Relaxed structures from a DFT study of CH adsorbed on Ir(111) precovered with 5.8 I per nm²

They can include metastable forms and reference structures, such as a clean host or a free molecule. Learned potentials proposed many of the starting structures, and made any amorphous part.

A slab (CHI6Ir96), relaxed in rev-vdW-DF2 with the first 64 atoms held:
104
Lattice="10.9144 0 0 -5.4572 9.4522 0 0 0 27.5" pbc="T T F"
Ir 1.364 0.788 6
Ir 4.093 0.788 6
Ir 6.822 0.788 6
Ir 9.55 0.788 6
Ir 0 3.151 6
Ir 2.729 3.151 6
Ir 5.457 3.151 6
Ir 8.186 3.151 6
Ir -1.364 5.514 6
Ir 1.364 5.514 6
Ir 4.093 5.514 6
Ir 6.822 5.514 6
Ir -2.729 7.877 6
Ir 0 7.877 6
Ir 2.729 7.877 6
Ir 5.457 7.877 6
Ir 0 0 8.228
Ir 2.729 0 8.228
Ir 5.457 0 8.228
Ir 8.186 0 8.228
Ir -1.364 2.363 8.228
Ir 1.364 2.363 8.228
Ir 4.093 2.363 8.228
Ir 6.822 2.363 8.228
Ir -2.729 4.726 8.228
Ir 0 4.726 8.228
Ir 2.729 4.726 8.228
Ir 5.457 4.726 8.228
Ir -4.093 7.089 8.228
Ir -1.364 7.089 8.228
Ir 1.364 7.089 8.228
Ir 4.093 7.089 8.228
Ir 0 1.575 10.456
Ir 2.729 1.575 10.456
Ir 5.457 1.575 10.456
Ir 8.186 1.575 10.456
Ir -1.364 3.938 10.456
Ir 1.364 3.938 10.456
Ir 4.093 3.938 10.456
Ir 6.822 3.938 10.456
Ir -2.729 6.301 10.456
Ir 0 6.301 10.456
Ir 2.729 6.301 10.456
Ir 5.457 6.301 10.456
Ir -4.093 8.665 10.456
Ir -1.364 8.665 10.456
Ir 1.364 8.665 10.456
Ir 4.093 8.665 10.456
Ir 1.364 0.788 12.684
Ir 4.093 0.788 12.684
Ir 6.822 0.788 12.684
Ir 9.55 0.788 12.684
Ir 0 3.151 12.684
Ir 2.729 3.151 12.684
Ir 5.457 3.151 12.684
Ir 8.186 3.151 12.684
Ir -1.364 5.514 12.684
Ir 1.364 5.514 12.684
Ir 4.093 5.514 12.684
Ir 6.822 5.514 12.684
Ir -2.729 7.877 12.684
Ir 0 7.877 12.684
Ir 2.729 7.877 12.684
Ir 5.457 7.877 12.684
Ir 0.013 0.013 14.906
Ir 5.443 0.002 14.913
Ir 4.108 2.347 14.902
Ir -1.358 2.361 14.935
Ir 1.369 2.377 14.923
Ir 6.822 2.361 14.904
Ir -2.727 4.727 14.88
Ir -0.001 4.721 14.894
Ir 2.73 4.712 14.886
Ir 5.472 4.717 14.91
Ir -4.085 7.091 14.896
Ir -1.36 7.092 14.939
Ir 1.363 7.105 14.911
Ir 4.092 7.074 14.898
Ir -2.724 9.443 14.929
Ir 2.745 9.449 14.9
Ir 2.694 1.558 17.148
Ir 8.226 1.566 17.072
Ir -1.364 3.928 17.084
Ir 1.353 3.933 17.073
Ir 6.836 3.948 17.083
Ir 4.099 3.971 17.138
Ir -2.721 6.295 17.077
Ir -0.008 6.321 17.078
Ir 2.754 6.303 17.08
Ir 5.442 6.252 17.081
Ir 1.376 8.648 17.078
Ir -4.069 8.68 17.084
Ir 4.088 8.661 17.066
Ir 0.02 1.588 17.185
Ir 5.46 1.577 17.203
Ir -1.376 8.625 17.191
C 4.023 2.415 18.371
I 7.03 0.747 19.344
I 1.403 5.575 19.329
I 5.386 7.77 19.299
I 8.157 4.709 19.358
H 3.989 2.391 19.471
I 0.141 1.828 19.864
I -1.583 8.534 19.869

A slab (CHI6Ir96), relaxed in rev-vdW-DF2 with the first 64 atoms held:
104
Lattice="10.9144 0 0 -5.4572 9.4522 0 0 0 27.5" pbc="T T F"
Ir 1.364 0.788 6
Ir 4.093 0.788 6
Ir 6.822 0.788 6
Ir 9.55 0.788 6
Ir 0 3.151 6
Ir 2.729 3.151 6
Ir 5.457 3.151 6
Ir 8.186 3.151 6
Ir -1.364 5.514 6
Ir 1.364 5.514 6
Ir 4.093 5.514 6
Ir 6.822 5.514 6
Ir -2.729 7.877 6
Ir 0 7.877 6
Ir 2.729 7.877 6
Ir 5.457 7.877 6
Ir 0 0 8.228
Ir 2.729 0 8.228
Ir 5.457 0 8.228
Ir 8.186 0 8.228
Ir -1.364 2.363 8.228
Ir 1.364 2.363 8.228
Ir 4.093 2.363 8.228
Ir 6.822 2.363 8.228
Ir -2.729 4.726 8.228
Ir 0 4.726 8.228
Ir 2.729 4.726 8.228
Ir 5.457 4.726 8.228
Ir -4.093 7.089 8.228
Ir -1.364 7.089 8.228
Ir 1.364 7.089 8.228
Ir 4.093 7.089 8.228
Ir 0 1.575 10.456
Ir 2.729 1.575 10.456
Ir 5.457 1.575 10.456
Ir 8.186 1.575 10.456
Ir -1.364 3.938 10.456
Ir 1.364 3.938 10.456
Ir 4.093 3.938 10.456
Ir 6.822 3.938 10.456
Ir -2.729 6.301 10.456
Ir 0 6.301 10.456
Ir 2.729 6.301 10.456
Ir 5.457 6.301 10.456
Ir -4.093 8.665 10.456
Ir -1.364 8.665 10.456
Ir 1.364 8.665 10.456
Ir 4.093 8.665 10.456
Ir 1.364 0.788 12.684
Ir 4.093 0.788 12.684
Ir 6.822 0.788 12.684
Ir 9.55 0.788 12.684
Ir 0 3.151 12.684
Ir 2.729 3.151 12.684
Ir 5.457 3.151 12.684
Ir 8.186 3.151 12.684
Ir -1.364 5.514 12.684
Ir 1.364 5.514 12.684
Ir 4.093 5.514 12.684
Ir 6.822 5.514 12.684
Ir -2.729 7.877 12.684
Ir 0 7.877 12.684
Ir 2.729 7.877 12.684
Ir 5.457 7.877 12.684
Ir 0.017 0.003 14.891
Ir 5.452 0.006 14.875
Ir -1.354 2.367 14.894
Ir 1.371 2.359 14.95
Ir 4.076 2.376 14.93
Ir 6.823 2.367 14.906
Ir 0.004 4.726 14.931
Ir 2.715 4.703 14.908
Ir 5.459 4.712 14.904
Ir 8.185 4.724 14.877
Ir -1.361 7.084 14.895
Ir 1.383 7.075 14.906
Ir 4.101 7.095 14.901
Ir 6.82 7.09 14.931
Ir -2.704 9.449 14.914
Ir 2.719 9.448 14.894
Ir 5.519 1.545 17.139
Ir 0.004 1.588 17.067
Ir 8.148 1.572 17.078
Ir -1.358 3.94 17.078
Ir 6.852 3.931 17.076
Ir -2.727 6.3 17.087
Ir 0.019 6.276 17.077
Ir 2.734 6.305 17.065
Ir 5.479 6.327 17.076
Ir -4.077 8.647 17.1
Ir -1.349 8.635 17.06
Ir 4.097 8.649 17.077
Ir 1.384 8.671 17.074
Ir 1.325 3.943 17.204
Ir 4.104 3.932 17.198
Ir 2.72 1.537 17.283
C 4.219 2.331 18.4
I 9.385 0.78 19.334
I 8.116 4.756 19.373
I 4.163 5.764 19.364
I 0.207 7.799 19.359
H 4.243 2.358 19.499
I 2.064 0.05 19.57
I 1.111 3.899 19.887

A slab (CHI6Ir96), relaxed in rev-vdW-DF2 with the first 64 atoms held:
104
Lattice="10.9144 0 0 -5.4572 9.4522 0 0 0 27.5" pbc="T T F"
Ir 1.364 0.788 6
Ir 4.093 0.788 6
Ir 6.822 0.788 6
Ir 9.55 0.788 6
Ir 0 3.151 6
Ir 2.729 3.151 6
Ir 5.457 3.151 6
Ir 8.186 3.151 6
Ir -1.364 5.514 6
Ir 1.364 5.514 6
Ir 4.093 5.514 6
Ir 6.822 5.514 6
Ir -2.729 7.877 6
Ir 0 7.877 6
Ir 2.729 7.877 6
Ir 5.457 7.877 6
Ir 0 0 8.228
Ir 2.729 0 8.228
Ir 5.457 0 8.228
Ir 8.186 0 8.228
Ir -1.364 2.363 8.228
Ir 1.364 2.363 8.228
Ir 4.093 2.363 8.228
Ir 6.822 2.363 8.228
Ir -2.729 4.726 8.228
Ir 0 4.726 8.228
Ir 2.729 4.726 8.228
Ir 5.457 4.726 8.228
Ir -4.093 7.089 8.228
Ir -1.364 7.089 8.228
Ir 1.364 7.089 8.228
Ir 4.093 7.089 8.228
Ir 0 1.575 10.456
Ir 2.729 1.575 10.456
Ir 5.457 1.575 10.456
Ir 8.186 1.575 10.456
Ir -1.364 3.938 10.456
Ir 1.364 3.938 10.456
Ir 4.093 3.938 10.456
Ir 6.822 3.938 10.456
Ir -2.729 6.301 10.456
Ir 0 6.301 10.456
Ir 2.729 6.301 10.456
Ir 5.457 6.301 10.456
Ir -4.093 8.665 10.456
Ir -1.364 8.665 10.456
Ir 1.364 8.665 10.456
Ir 4.093 8.665 10.456
Ir 1.364 0.788 12.684
Ir 4.093 0.788 12.684
Ir 6.822 0.788 12.684
Ir 9.55 0.788 12.684
Ir 0 3.151 12.684
Ir 2.729 3.151 12.684
Ir 5.457 3.151 12.684
Ir 8.186 3.151 12.684
Ir -1.364 5.514 12.684
Ir 1.364 5.514 12.684
Ir 4.093 5.514 12.684
Ir 6.822 5.514 12.684
Ir -2.729 7.877 12.684
Ir 0 7.877 12.684
Ir 2.729 7.877 12.684
Ir 5.457 7.877 12.684
Ir 0 0.012 14.899
Ir 1.383 2.355 14.902
Ir 4.111 2.363 14.933
Ir 6.821 2.368 14.904
Ir 9.543 2.36 14.897
Ir -2.706 4.725 14.902
Ir 0.017 4.735 14.885
Ir 2.716 4.723 14.914
Ir 5.458 4.732 14.894
Ir -4.09 7.082 14.894
Ir -1.367 7.111 14.933
Ir 1.379 7.1 14.939
Ir 4.086 7.077 14.896
Ir -2.739 9.44 14.913
Ir 0.003 9.44 14.903
Ir 2.74 9.43 14.908
Ir 5.454 6.289 17.034
Ir 0.005 1.553 17.062
Ir 2.741 1.56 17.103
Ir 5.478 1.606 17.072
Ir 8.213 1.581 17.061
Ir -1.355 3.947 17.062
Ir 1.383 3.906 17.062
Ir 4.113 3.914 17.113
Ir 6.841 3.939 17.099
Ir -2.697 6.291 17.112
Ir -0.041 6.289 17.139
Ir -4.106 8.657 17.09
Ir -1.406 8.662 17.123
Ir 4.114 8.67 17.072
Ir 1.372 8.667 17.221
Ir 2.753 6.253 17.274
C 1.272 7.049 18.407
I 0.02 3.096 19.333
I 7.133 0.94 19.431
I 3.409 0.473 19.516
I 7.484 5.146 19.479
H 1.238 7.051 19.506
I 5.328 8.448 19.461
I 3.593 4.912 19.572
